Relaxed structures from a DFT study of In on W's site in free-standing monolayer 2H-WSe2

They can include metastable forms and reference structures, such as a clean host or a free molecule. Learned potentials proposed many of the starting structures, and made any amorphous part.

A slab (InSe72W35, charge -1), relaxed in HSE06:
108
Lattice="19.7233 0 0 -9.8616 17.0809 0 0 0 19" pbc="T T F"
Se 6.581 1.901 7.839
Se 9.863 1.899 7.838
Se 13.145 1.899 7.84
Se 0.003 2.098 7.818
Se 8.221 4.745 7.84
Se 11.505 4.744 7.841
Se 14.789 4.747 7.84
Se -1.661 4.823 7.823
Se 1.664 4.822 7.824
Se 4.937 4.75 7.838
Se -3.292 7.61 7.835
Se 0 7.622 7.836
Se 3.292 7.611 7.834
Se 6.576 7.59 7.838
Se 9.862 7.589 7.84
Se 13.148 7.59 7.838
Se -4.919 10.426 7.835
Se -1.64 10.442 7.834
Se 1.637 10.442 7.834
Se 4.916 10.425 7.834
Se 8.216 10.43 7.839
Se 11.506 10.431 7.839
Se -6.522 13.234 7.825
Se 6.518 13.229 7.824
Se -3.265 13.272 7.837
Se -0.001 13.28 7.835
Se 3.261 13.27 7.837
Se -8.049 16.033 7.81
Se 8.046 16.029 7.817
Se -4.86 16.112 7.823
Se -1.627 16.127 7.835
Se 1.626 16.127 7.836
Se 4.855 16.108 7.824
Se 3.283 1.895 7.858
Se 16.449 1.89 7.864
Se 9.861 13.288 7.858
W 9.861 0 9.501
W 8.223 2.847 9.501
W 11.503 2.846 9.502
W 14.787 2.85 9.502
W 4.94 2.853 9.5
W -1.669 2.973 9.502
W 1.681 2.968 9.501
W -3.298 5.726 9.501
W 0 5.739 9.501
W 3.299 5.729 9.501
W 6.578 5.697 9.501
W 9.863 5.693 9.501
W 13.149 5.696 9.501
W -4.931 8.541 9.501
W 4.93 8.541 9.501
W 8.217 8.536 9.501
W 11.507 8.535 9.501
W -1.645 8.556 9.501
W 1.645 8.556 9.501
W -6.552 11.362 9.501
W -3.277 11.379 9.501
W -0.001 11.388 9.501
W 3.275 11.378 9.501
W 6.55 11.359 9.501
W 9.861 11.376 9.501
W -8.138 14.143 9.501
W 8.133 14.14 9.501
W -4.897 14.215 9.501
W -1.632 14.229 9.501
W 1.629 14.228 9.501
W 4.892 14.211 9.502
W 6.453 17.04 9.502
In -9.854 17.076 9.5
W -6.455 17.054 9.5
W -3.255 17.074 9.501
W 3.254 17.074 9.502
Se 3.283 1.895 11.142
Se 16.45 1.89 11.14
Se 9.862 13.288 11.144
Se 6.581 1.901 11.162
Se 9.862 1.899 11.164
Se 13.145 1.9 11.164
Se 0.003 2.099 11.185
Se 8.22 4.745 11.162
Se 11.505 4.745 11.162
Se 14.789 4.747 11.164
Se -1.661 4.823 11.18
Se 1.664 4.822 11.178
Se 4.937 4.75 11.163
Se -3.292 7.61 11.167
Se 0 7.622 11.166
Se 3.292 7.611 11.167
Se 6.576 7.59 11.163
Se 9.862 7.589 11.162
Se 13.148 7.59 11.164
Se -4.919 10.426 11.167
Se -1.64 10.442 11.168
Se 1.637 10.442 11.168
Se 4.916 10.425 11.168
Se 8.216 10.43 11.163
Se 11.506 10.431 11.163
Se -6.523 13.234 11.177
Se 6.519 13.229 11.178
Se -3.265 13.272 11.165
Se -0.002 13.28 11.168
Se 3.261 13.27 11.166
Se -8.049 16.034 11.19
Se 8.047 16.029 11.185
Se -4.86 16.112 11.178
Se -1.627 16.127 11.167
Se 1.625 16.126 11.167
Se 4.855 16.107 11.18

A slab (InSe72W35, charge -1), relaxed in HSE06:
108
Lattice="19.7233 0 0 -9.8616 17.0809 0 0 0 19" pbc="T T F"
Se 6.578 1.897 7.839
Se 9.862 1.898 7.836
Se 13.146 1.897 7.839
Se 0.001 2.086 7.828
Se 4.931 4.747 7.839
Se 8.218 4.742 7.84
Se 11.506 4.742 7.841
Se 14.793 4.747 7.839
Se -1.658 4.835 7.809
Se 1.658 4.835 7.809
Se -3.293 7.615 7.835
Se 0 7.626 7.838
Se 3.293 7.615 7.834
Se 6.575 7.587 7.837
Se 9.862 7.584 7.838
Se 13.149 7.587 7.837
Se -4.92 10.429 7.832
Se -1.639 10.444 7.833
Se 1.639 10.445 7.833
Se 4.92 10.428 7.831
Se 8.212 10.423 7.84
Se 11.511 10.423 7.84
Se -6.537 13.242 7.829
Se 6.537 13.242 7.829
Se -3.268 13.27 7.838
Se 0 13.28 7.832
Se 3.269 13.27 7.838
Se 9.862 13.255 7.839
Se -8.061 16.045 7.81
Se 8.06 16.044 7.81
Se -4.851 16.102 7.81
Se -1.625 16.125 7.836
Se 1.626 16.125 7.836
Se 4.852 16.103 7.812
Se 3.269 1.884 7.873
Se 16.454 1.884 7.874
W 9.862 0 9.5
W 8.221 2.843 9.5
W 11.502 2.843 9.5
W 4.938 2.85 9.5
W 14.785 2.85 9.501
W -1.672 3.008 9.5
W 1.672 3.008 9.5
W -3.293 5.73 9.5
W 0 5.738 9.5
W 3.294 5.73 9.5
W 6.573 5.693 9.5
W 9.862 5.69 9.5
W 13.151 5.693 9.5
W -4.933 8.544 9.5
W 4.933 8.544 9.5
W 8.217 8.527 9.5
W 11.507 8.528 9.5
W -1.647 8.56 9.5
W 1.647 8.56 9.5
W -6.548 11.364 9.5
W -3.279 11.376 9.5
W 0 11.39 9.5
W 3.279 11.376 9.5
W 6.548 11.363 9.5
W 9.862 11.366 9.499
W 8.182 14.124 9.499
W 11.542 14.123 9.499
W -4.899 14.221 9.5
W -1.631 14.226 9.5
W 1.631 14.226 9.5
W 4.899 14.221 9.5
W -6.439 17.016 9.499
W 6.441 17.016 9.5
In 9.86 17.034 9.499
W -3.258 17.07 9.5
W 3.258 17.07 9.501
Se 3.269 1.884 11.125
Se 16.454 1.884 11.127
Se 6.578 1.897 11.161
Se 9.862 1.898 11.164
Se 13.146 1.897 11.162
Se 0.001 2.087 11.173
Se 4.931 4.747 11.161
Se 8.218 4.742 11.159
Se 11.505 4.742 11.159
Se 14.792 4.748 11.161
Se -1.658 4.835 11.191
Se 1.658 4.836 11.191
Se -3.294 7.615 11.165
Se 0 7.626 11.162
Se 3.294 7.615 11.165
Se 6.575 7.587 11.162
Se 9.862 7.585 11.162
Se 13.149 7.587 11.162
Se -4.92 10.429 11.168
Se -1.639 10.444 11.167
Se 1.64 10.445 11.166
Se 4.92 10.428 11.168
Se 8.212 10.423 11.159
Se 11.511 10.423 11.159
Se -6.537 13.243 11.171
Se 6.538 13.242 11.17
Se -3.268 13.27 11.162
Se 0 13.28 11.168
Se 3.269 13.27 11.162
Se 9.862 13.255 11.16
Se -8.061 16.045 11.188
Se 8.061 16.044 11.189
Se -4.852 16.102 11.189
Se -1.626 16.125 11.164
Se 1.626 16.125 11.165
Se 4.852 16.103 11.189

A slab (InSe72W35, charge -2, net moment 1 μB), relaxed in r2SCAN+rVV10:
108
Lattice="19.7951 0 0 -9.8975 17.143 0 0 0 19" pbc="T T F"
Se 3.315 1.91 7.846
Se 6.611 1.904 7.839
Se 9.905 1.902 7.834
Se 13.206 1.898 7.837
Se 0.012 2.082 7.824
Se 1.669 4.832 7.816
Se 4.955 4.771 7.838
Se 8.254 4.76 7.836
Se 11.555 4.756 7.839
Se 14.856 4.756 7.836
Se -1.656 4.852 7.801
Se -3.3 7.64 7.832
Se 0.005 7.649 7.835
Se 3.304 7.639 7.828
Se 6.601 7.617 7.836
Se 9.902 7.614 7.837
Se 13.202 7.613 7.834
Se -4.937 10.469 7.831
Se -1.646 10.482 7.828
Se 1.642 10.48 7.83
Se 4.933 10.461 7.829
Se 8.242 10.465 7.839
Se 11.554 10.466 7.839
Se -6.559 13.296 7.818
Se -3.285 13.325 7.837
Se -0.003 13.327 7.829
Se 3.275 13.313 7.836
Se 6.546 13.28 7.818
Se 9.9 13.317 7.848
Se -8.113 16.112 7.803
Se 8.1 16.09 7.825
Se -4.896 16.174 7.817
Se -1.638 16.184 7.831
Se 1.63 16.18 7.834
Se 4.867 16.15 7.803
Se 16.541 1.878 7.88
W 3.421 0.001 9.501
W 11.555 2.848 9.5
W 4.961 2.864 9.5
W 8.262 2.855 9.5
W 14.854 2.852 9.5
W -1.645 3.024 9.5
W 1.726 2.977 9.5
W -3.296 5.746 9.499
W 6.606 5.716 9.5
W 9.903 5.71 9.5
W 13.208 5.711 9.499
W 0 5.755 9.499
W 3.302 5.755 9.499
W -4.947 8.574 9.499
W -1.648 8.591 9.499
W 1.656 8.589 9.499
W 4.946 8.572 9.5
W 8.249 8.563 9.5
W 11.555 8.56 9.5
W -6.571 11.415 9.5
W -3.289 11.419 9.499
W -0.003 11.43 9.5
W 3.286 11.413 9.5
W 6.564 11.404 9.501
W 9.898 11.414 9.501
W 8.182 14.159 9.502
W 11.607 14.179 9.501
W -4.929 14.274 9.5
W -1.637 14.281 9.5
W 1.633 14.274 9.5
W 4.913 14.264 9.501
In -9.864 17.124 9.501
W -3.274 17.125 9.5
W -0.002 17.139 9.5
W 3.273 17.124 9.5
W 6.456 17.054 9.501
Se 16.541 1.879 11.12
Se 3.315 1.911 11.154
Se 6.611 1.904 11.161
Se 9.905 1.902 11.165
Se 13.206 1.898 11.163
Se 0.012 2.084 11.177
Se 1.669 4.833 11.183
Se 4.955 4.772 11.161
Se 8.254 4.76 11.163
Se 11.556 4.757 11.16
Se 14.856 4.756 11.162
Se -1.657 4.852 11.198
Se -3.3 7.64 11.166
Se 0.005 7.649 11.164
Se 3.303 7.639 11.171
Se 6.601 7.616 11.164
Se 9.902 7.614 11.163
Se 13.203 7.613 11.165
Se -4.937 10.468 11.168
Se -1.646 10.481 11.17
Se 1.641 10.48 11.17
Se 4.933 10.461 11.172
Se 8.242 10.464 11.162
Se 11.554 10.465 11.161
Se -6.557 13.295 11.183
Se -3.284 13.324 11.162
Se -0.004 13.327 11.171
Se 3.274 13.313 11.165
Se 6.546 13.28 11.185
Se 9.9 13.316 11.155
Se -8.112 16.112 11.199
Se 8.099 16.091 11.178
Se -4.896 16.174 11.183
Se -1.638 16.184 11.169
Se 1.63 16.18 11.167
Se 4.866 16.151 11.199

A slab (InSe72W35, charge -2, net moment 1 μB), relaxed in HSE06:
108
Lattice="19.7233 0 0 -9.8616 17.0809 0 0 0 19" pbc="T T F"
Se 3.305 1.907 7.849
Se 6.587 1.898 7.843
Se 9.868 1.897 7.839
Se 13.155 1.893 7.841
Se 0.008 2.081 7.826
Se 8.223 4.744 7.84
Se 11.512 4.741 7.843
Se 14.8 4.742 7.841
Se -1.653 4.838 7.806
Se 1.661 4.814 7.822
Se 4.936 4.757 7.842
Se -3.291 7.615 7.838
Se 0.003 7.623 7.839
Se 3.29 7.613 7.832
Se 6.575 7.591 7.84
Se 9.864 7.588 7.84
Se 13.153 7.587 7.839
Se -4.921 10.433 7.835
Se -1.643 10.446 7.834
Se 1.634 10.444 7.835
Se 4.913 10.425 7.833
Se 8.21 10.428 7.842
Se 11.511 10.428 7.843
Se -6.538 13.249 7.822
Se 6.523 13.235 7.823
Se -3.276 13.278 7.841
Se -0.006 13.28 7.834
Se 3.261 13.267 7.839
Se 9.863 13.265 7.85
Se 8.064 16.033 7.827
Se -8.082 16.053 7.802
Se -4.882 16.118 7.822
Se -1.634 16.126 7.835
Se 1.622 16.123 7.838
Se 4.846 16.094 7.806
Se 16.477 1.874 7.886
W 3.406 0.008 9.5
W 8.231 2.847 9.5
W 11.511 2.84 9.501
W 14.795 2.845 9.501
W 4.944 2.856 9.5
W -1.642 3.017 9.501
W 1.722 2.963 9.5
W -3.288 5.728 9.501
W -0.003 5.737 9.5
W 3.29 5.737 9.5
W 6.581 5.698 9.5
W 9.866 5.691 9.5
W 13.157 5.692 9.501
W -4.931 8.545 9.501
W 4.927 8.543 9.5
W 8.218 8.532 9.5
W 11.511 8.529 9.501
W -1.644 8.561 9.501
W 1.648 8.559 9.5
W -6.548 11.374 9.5
W -3.28 11.38 9.501
W -0.005 11.39 9.501
W 3.273 11.374 9.501
W 6.538 11.363 9.501
W 9.86 11.371 9.5
W 8.156 14.108 9.501
W 11.558 14.127 9.5
W -4.914 14.224 9.5
W -1.634 14.231 9.501
W 1.625 14.224 9.501
W 4.892 14.215 9.501
W 6.428 16.994 9.501
In -9.826 17.062 9.5
W -3.262 17.065 9.5
W -0.005 17.079 9.501
W 3.257 17.064 9.501
Se 16.477 1.874 11.116
Se 3.305 1.907 11.151
Se 6.586 1.898 11.157
Se 9.867 1.897 11.162
Se 13.155 1.893 11.161
Se 0.009 2.081 11.175
Se 8.223 4.744 11.16
Se 11.511 4.741 11.158
Se 14.8 4.742 11.161
Se -1.653 4.838 11.196
Se 1.662 4.814 11.178
Se 4.936 4.757 11.158
Se -3.291 7.615 11.164
Se 0.003 7.623 11.162
Se 3.29 7.613 11.168
Se 6.575 7.591 11.161
Se 9.864 7.588 11.16
Se 13.152 7.587 11.163
Se -4.921 10.433 11.166
Se -1.643 10.446 11.168
Se 1.634 10.444 11.167
Se 4.913 10.425 11.168
Se 8.21 10.427 11.158
Se 11.511 10.428 11.158
Se -6.538 13.249 11.178
Se 6.523 13.235 11.179
Se -3.276 13.279 11.159
Se -0.006 13.28 11.168
Se 3.261 13.266 11.163
Se 9.863 13.265 11.151
Se 8.065 16.033 11.174
Se -8.082 16.053 11.198
Se -4.882 16.119 11.178
Se -1.634 16.126 11.166
Se 1.621 16.123 11.164
Se 4.846 16.093 11.196

A slab (InSe72W35, charge +1, net moment 2 μB), relaxed in rev-vdW-DF2:
108
Lattice="19.8263 0 0 -9.9132 17.1701 0 0 0 19" pbc="T T F"
Se 6.607 1.908 7.818
Se 9.91 1.911 7.811
Se 13.205 1.911 7.817
Se 16.519 1.912 7.833
Se -0.006 2.115 7.799
Se 4.957 4.767 7.817
Se 8.259 4.768 7.82
Se 11.56 4.77 7.817
Se 14.86 4.777 7.817
Se -1.674 4.855 7.792
Se 1.667 4.866 7.781
Se 6.61 7.626 7.812
Se 9.912 7.626 7.818
Se 13.212 7.627 7.813
Se -3.313 7.651 7.812
Se -0.002 7.663 7.819
Se 3.312 7.65 7.817
Se -4.943 10.474 7.813
Se -1.645 10.496 7.811
Se 1.65 10.498 7.811
Se 4.947 10.48 7.814
Se 8.258 10.48 7.817
Se 11.568 10.479 7.817
Se -6.545 13.291 7.791
Se -3.278 13.336 7.819
Se 0.004 13.349 7.811
Se 3.287 13.344 7.82
Se 6.559 13.304 7.795
Se 9.916 13.349 7.834
Se -8.083 16.106 7.799
Se 8.117 16.133 7.798
Se -4.865 16.179 7.781
Se -1.631 16.213 7.817
Se 1.637 16.213 7.814
Se 4.888 16.197 7.795
Se 3.264 1.884 7.854
In 0.011 0.004 9.497
W 9.916 0.009 9.5
W 4.953 2.86 9.5
W 8.261 2.855 9.5
W 11.555 2.861 9.5
W 14.854 2.87 9.5
W -1.715 3.007 9.5
W 1.664 3.037 9.5
W 3.309 5.744 9.5
W 6.603 5.726 9.5
W 9.911 5.722 9.5
W 13.212 5.728 9.5
W -3.317 5.755 9.5
W 0.002 5.756 9.5
W -1.66 8.601 9.5
W 1.656 8.604 9.5
W 4.966 8.583 9.5
W 8.256 8.575 9.5
W 11.567 8.577 9.5
W 14.863 8.58 9.5
W -6.587 11.42 9.5
W -3.293 11.431 9.5
W 0.002 11.448 9.5
W 3.297 11.437 9.5
W 6.593 11.426 9.5
W 9.913 11.428 9.5
W -8.165 14.18 9.5
W 8.179 14.208 9.5
W -4.927 14.292 9.5
W -1.634 14.301 9.5
W 1.64 14.306 9.5
W 4.938 14.297 9.5
W -6.45 17.092 9.5
W 6.481 17.149 9.5
W -3.284 17.163 9.5
W 3.279 17.166 9.5
Se 3.264 1.884 11.146
Se 6.607 1.908 11.182
Se 9.91 1.911 11.189
Se 13.205 1.911 11.183
Se 16.519 1.912 11.166
Se -0.006 2.114 11.199
Se 4.957 4.767 11.182
Se 8.259 4.768 11.18
Se 11.56 4.77 11.182
Se 14.86 4.777 11.183
Se -1.674 4.855 11.208
Se 1.667 4.866 11.218
Se 3.312 7.65 11.183
Se 6.61 7.626 11.189
Se 9.912 7.626 11.183
Se 13.212 7.627 11.188
Se -3.313 7.651 11.188
Se -0.002 7.662 11.181
Se -4.943 10.474 11.188
Se -1.646 10.496 11.189
Se 1.65 10.498 11.19
Se 4.947 10.48 11.187
Se 8.258 10.48 11.184
Se 11.568 10.479 11.183
Se -6.545 13.292 11.209
Se -3.278 13.336 11.181
Se 0.004 13.349 11.19
Se 3.287 13.344 11.181
Se 6.559 13.304 11.205
Se 9.916 13.349 11.166
Se -8.084 16.107 11.2
Se 8.119 16.134 11.2
Se -4.865 16.179 11.219
Se -1.631 16.213 11.183
Se 1.637 16.214 11.186
Se 4.889 16.198 11.205

A slab (InSe72W35, net moment 3 μB), relaxed in rev-vdW-DF2:
108
Lattice="19.8263 0 0 -9.9132 17.1701 0 0 0 19" pbc="T T F"
Se 3.297 1.903 7.842
Se 6.616 1.91 7.818
Se 9.914 1.911 7.814
Se 13.211 1.909 7.818
Se 16.531 1.902 7.843
Se 0 2.095 7.797
Se -1.669 4.849 7.791
Se 1.67 4.848 7.792
Se 4.962 4.774 7.818
Se 8.263 4.77 7.819
Se 11.565 4.77 7.819
Se 14.865 4.774 7.818
Se -3.31 7.65 7.814
Se 3.311 7.649 7.814
Se 6.612 7.63 7.815
Se 9.914 7.63 7.819
Se 13.215 7.63 7.814
Se 0.001 7.659 7.818
Se -4.944 10.479 7.814
Se -1.647 10.496 7.811
Se 1.648 10.496 7.812
Se 4.945 10.479 7.815
Se 8.26 10.486 7.819
Se 11.567 10.487 7.819
Se -6.548 13.3 7.793
Se -3.281 13.341 7.819
Se 0.001 13.349 7.812
Se 3.282 13.341 7.819
Se 6.549 13.3 7.794
Se 9.913 13.364 7.844
Se -8.097 16.121 7.798
Se 8.098 16.123 7.798
Se -4.879 16.191 7.793
Se -1.633 16.212 7.814
Se 1.634 16.212 7.815
Se 4.879 16.191 7.793
In 0.002 0 9.5
W 9.914 0.004 9.5
W 4.967 2.868 9.5
W 8.267 2.861 9.5
W 11.561 2.861 9.5
W 14.86 2.867 9.5
W -1.689 3.003 9.5
W 1.69 3.001 9.5
W 6.611 5.728 9.5
W 9.914 5.723 9.5
W 13.217 5.728 9.499
W -3.311 5.753 9.499
W 0.001 5.756 9.499
W 3.313 5.752 9.499
W -1.656 8.601 9.499
W 1.657 8.6 9.499
W 4.961 8.583 9.5
W 8.258 8.581 9.5
W 11.569 8.581 9.5
W 14.866 8.583 9.499
W -6.586 11.426 9.5
W -3.293 11.435 9.499
W 0 11.447 9.499
W 3.294 11.435 9.5
W 6.588 11.425 9.501
W 9.913 11.435 9.501
W -8.157 14.205 9.502
W 8.159 14.206 9.502
W -4.929 14.293 9.5
W -1.636 14.304 9.499
W 1.637 14.304 9.5
W 4.929 14.292 9.501
W -6.467 17.133 9.501
W 6.468 17.132 9.501
W -3.275 17.162 9.5
W 3.276 17.162 9.5
Se 3.297 1.904 11.158
Se 6.616 1.91 11.182
Se 9.914 1.911 11.185
Se 13.211 1.91 11.182
Se 16.531 1.903 11.157
Se 0 2.097 11.204
Se 1.67 4.849 11.207
Se 4.962 4.775 11.182
Se 8.263 4.77 11.18
Se 11.565 4.77 11.18
Se 14.866 4.775 11.181
Se -1.669 4.85 11.207
Se -3.31 7.65 11.184
Se 3.31 7.649 11.185
Se 6.612 7.629 11.185
Se 9.914 7.629 11.181
Se 13.216 7.63 11.185
Se 0 7.659 11.18
Se -4.943 10.479 11.185
Se -1.647 10.496 11.187
Se 1.647 10.496 11.187
Se 4.944 10.478 11.186
Se 8.26 10.485 11.183
Se 11.568 10.486 11.182
Se -6.547 13.3 11.209
Se -3.28 13.341 11.18
Se 0 13.348 11.187
Se 3.281 13.341 11.181
Se 6.548 13.3 11.208
Se 9.913 13.364 11.16
Se -8.097 16.122 11.204
Se 8.099 16.123 11.204
Se -4.878 16.191 11.208
Se -1.633 16.212 11.185
Se 1.634 16.212 11.185
Se 4.879 16.191 11.209

A slab (InSe72W35, charge -1, net moment 2 μB), relaxed in rev-vdW-DF2:
108
Lattice="19.8263 0 0 -9.9132 17.1701 0 0 0 19" pbc="T T F"
Se 6.611 1.906 7.821
Se 9.912 1.907 7.818
Se 13.214 1.906 7.818
Se 16.543 1.896 7.849
Se 0.001 2.112 7.795
Se 4.957 4.77 7.821
Se 8.26 4.766 7.823
Se 11.565 4.767 7.822
Se 14.869 4.77 7.819
Se -1.666 4.858 7.788
Se 1.668 4.858 7.788
Se 6.609 7.627 7.819
Se 9.913 7.625 7.821
Se 13.217 7.627 7.818
Se -3.311 7.653 7.816
Se 0 7.665 7.82
Se 3.311 7.652 7.817
Se -4.946 10.483 7.814
Se -1.648 10.498 7.814
Se 1.648 10.498 7.814
Se 4.946 10.482 7.813
Se 8.257 10.479 7.821
Se 11.57 10.48 7.821
Se -6.568 13.311 7.807
Se -3.285 13.339 7.82
Se -0.001 13.348 7.813
Se 3.285 13.339 7.819
Se 6.568 13.31 7.805
Se 9.914 13.332 7.821
Se -8.106 16.13 7.795
Se 8.108 16.13 7.795
Se -4.878 16.188 7.791
Se -1.635 16.208 7.817
Se 1.634 16.208 7.815
Se 4.878 16.188 7.789
Se 3.284 1.895 7.852
W 9.913 -0.001 9.501
W 4.962 2.862 9.502
W 8.264 2.856 9.502
W 11.563 2.856 9.5
W 14.864 2.862 9.498
W -1.686 3.019 9.498
W 1.685 3.021 9.5
W 6.607 5.724 9.502
W 9.913 5.72 9.502
W 13.219 5.724 9.5
W -3.309 5.756 9.5
W 0 5.764 9.5
W 3.309 5.756 9.501
W -4.959 8.588 9.501
W -1.656 8.603 9.501
W 1.656 8.603 9.501
W 4.959 8.588 9.502
W 8.259 8.575 9.502
W 11.568 8.575 9.502
W -6.584 11.424 9.501
W -3.296 11.435 9.501
W 0 11.448 9.501
W 3.296 11.435 9.501
W 6.584 11.424 9.5
W 9.913 11.429 9.501
W 8.215 14.2 9.498
W 11.611 14.201 9.5
W -4.926 14.296 9.501
W -1.639 14.3 9.501
W 1.639 14.3 9.5
W 4.926 14.296 9.499
W -6.477 17.109 9.5
W 6.477 17.109 9.497
In -9.912 17.166 9.497
W -3.276 17.157 9.502
W 3.276 17.157 9.498
Se 3.282 1.895 11.148
Se 16.543 1.895 11.147
Se 6.611 1.906 11.183
Se 9.914 1.907 11.184
Se 13.216 1.905 11.18
Se 0 2.111 11.202
Se 4.956 4.77 11.182
Se 8.261 4.766 11.181
Se 11.566 4.766 11.18
Se 14.87 4.769 11.18
Se -1.667 4.856 11.211
Se 1.666 4.857 11.212
Se 6.609 7.627 11.184
Se 9.913 7.625 11.183
Se 13.218 7.627 11.184
Se -3.311 7.651 11.185
Se 0 7.663 11.182
Se 3.311 7.652 11.186
Se -4.946 10.483 11.189
Se -1.648 10.498 11.188
Se 1.648 10.498 11.188
Se 4.946 10.483 11.189
Se 8.256 10.481 11.181
Se 11.569 10.48 11.181
Se -6.569 13.311 11.195
Se -3.285 13.339 11.182
Se 0.001 13.348 11.188
Se 3.286 13.34 11.181
Se 6.568 13.312 11.193
Se 9.912 13.334 11.178
Se -8.109 16.131 11.203
Se 8.108 16.132 11.2
Se -4.879 16.188 11.211
Se -1.634 16.208 11.186
Se 1.636 16.209 11.184
Se 4.88 16.189 11.207

A slab (InSe72W35, charge -2, net moment 1 μB), relaxed in rev-vdW-DF2:
108
Lattice="19.8263 0 0 -9.9132 17.1701 0 0 0 19" pbc="T T F"
Se 3.316 1.914 7.831
Se 6.618 1.908 7.823
Se 9.919 1.906 7.818
Se 13.227 1.902 7.821
Se 0.013 2.096 7.806
Se 1.67 4.844 7.796
Se 4.96 4.78 7.822
Se 8.265 4.769 7.821
Se 11.573 4.765 7.823
Se 14.88 4.764 7.82
Se -1.66 4.861 7.782
Se 6.609 7.631 7.82
Se 9.916 7.629 7.821
Se 13.222 7.627 7.818
Se -3.307 7.654 7.817
Se 0.003 7.663 7.819
Se 3.307 7.653 7.812
Se -4.948 10.488 7.815
Se -1.651 10.501 7.812
Se 1.642 10.499 7.813
Se 4.939 10.48 7.813
Se 8.254 10.485 7.823
Se 11.57 10.485 7.823
Se -6.571 13.319 7.798
Se -3.293 13.348 7.822
Se 3.278 13.336 7.82
Se 6.553 13.302 7.798
Se 9.913 13.341 7.833
Se -0.006 13.35 7.812
Se -8.127 16.139 7.788
Se 8.104 16.111 7.806
Se -4.907 16.201 7.798
Se -1.643 16.211 7.815
Se 1.632 16.208 7.818
Se 4.873 16.177 7.784
Se 16.57 1.88 7.866
W 3.426 0.001 9.501
W 4.967 2.869 9.5
W 8.273 2.861 9.5
W 11.572 2.853 9.5
W 14.878 2.857 9.5
W -1.649 3.033 9.5
W 1.728 2.99 9.5
W 6.614 5.727 9.5
W 9.917 5.721 9.5
W 13.228 5.722 9.499
W -3.301 5.756 9.499
W -0.001 5.764 9.499
W 3.305 5.767 9.5
W -4.957 8.589 9.499
W -1.653 8.606 9.499
W 1.657 8.605 9.499
W 4.952 8.587 9.5
W 8.26 8.579 9.5
W 11.573 8.575 9.5
W -6.584 11.437 9.5
W -3.296 11.439 9.499
W 3.289 11.432 9.5
W 6.571 11.425 9.501
W 9.912 11.434 9.501
W -0.006 11.45 9.5
W -8.201 14.203 9.501
W 8.187 14.18 9.502
W -4.942 14.3 9.5
W -1.642 14.306 9.5
W 1.633 14.298 9.5
W 4.92 14.289 9.501
W 6.462 17.082 9.501
In -9.891 17.158 9.501
W -3.283 17.154 9.5
W -0.004 17.168 9.5
W 3.278 17.151 9.5
Se 16.569 1.881 11.135
Se 3.317 1.915 11.169
Se 6.618 1.908 11.177
Se 9.919 1.906 11.181
Se 13.227 1.902 11.179
Se 0.012 2.098 11.195
Se 1.67 4.844 11.203
Se 4.96 4.78 11.177
Se 8.265 4.769 11.178
Se 11.573 4.765 11.176
Se 14.88 4.764 11.178
Se -1.66 4.862 11.217
Se 6.609 7.63 11.18
Se 9.916 7.628 11.179
Se 13.222 7.627 11.181
Se -3.307 7.654 11.182
Se 0.003 7.663 11.18
Se 3.307 7.653 11.187
Se -4.947 10.487 11.185
Se -1.651 10.5 11.187
Se 1.642 10.498 11.186
Se 4.939 10.479 11.188
Se 8.254 10.484 11.179
Se 11.57 10.484 11.177
Se -6.57 13.319 11.203
Se -3.293 13.348 11.177
Se -0.006 13.35 11.187
Se 3.277 13.335 11.181
Se 6.552 13.302 11.205
Se 9.913 13.34 11.17
Se -8.126 16.139 11.214
Se 8.104 16.112 11.196
Se -4.906 16.201 11.203
Se -1.643 16.211 11.185
Se 1.631 16.208 11.183
Se 4.873 16.177 11.218
